Relaxed surfaces of FeCo3Si4La4 (P-42m)

Miller indices refer to the conventional cell with roughly a = 5.7 Å, c = 7.2 Å. A slab's termination, or an adsorbate's site, needn't be the most stable one. Unless it was free, the lattice is the bulk crystal's, which may come from another functional.

A (001) slab (6 Co, 2 Fe, 8 La and 8 Si atoms, net moment 1 μB), relaxed in r2SCAN:
24
Lattice="5.7799 0 0 0 5.7799 0 0 0 27.314" pbc="T T F"
La 1.453 1.453 7.82
La 4.326 4.326 7.82
Si 4.335 1.445 8.895
Si 1.445 4.335 8.895
Fe 0 0 10.026
Co 2.89 0 10.023
Co 0 2.89 10.023
Co 2.89 2.89 10.021
Si 1.445 1.445 11.168
Si 4.334 4.334 11.168
La 4.324 1.456 12.256
La 1.456 4.324 12.256
La 1.456 1.456 15.058
La 4.324 4.324 15.058
Si 4.334 1.445 16.146
Si 1.445 4.334 16.146
Fe 0 0 17.288
Co 2.89 0 17.291
Co 0 2.89 17.291
Co 2.89 2.89 17.293
Si 1.445 1.445 18.419
Si 4.335 4.335 18.419
La 4.326 1.453 19.494
La 1.453 4.326 19.494
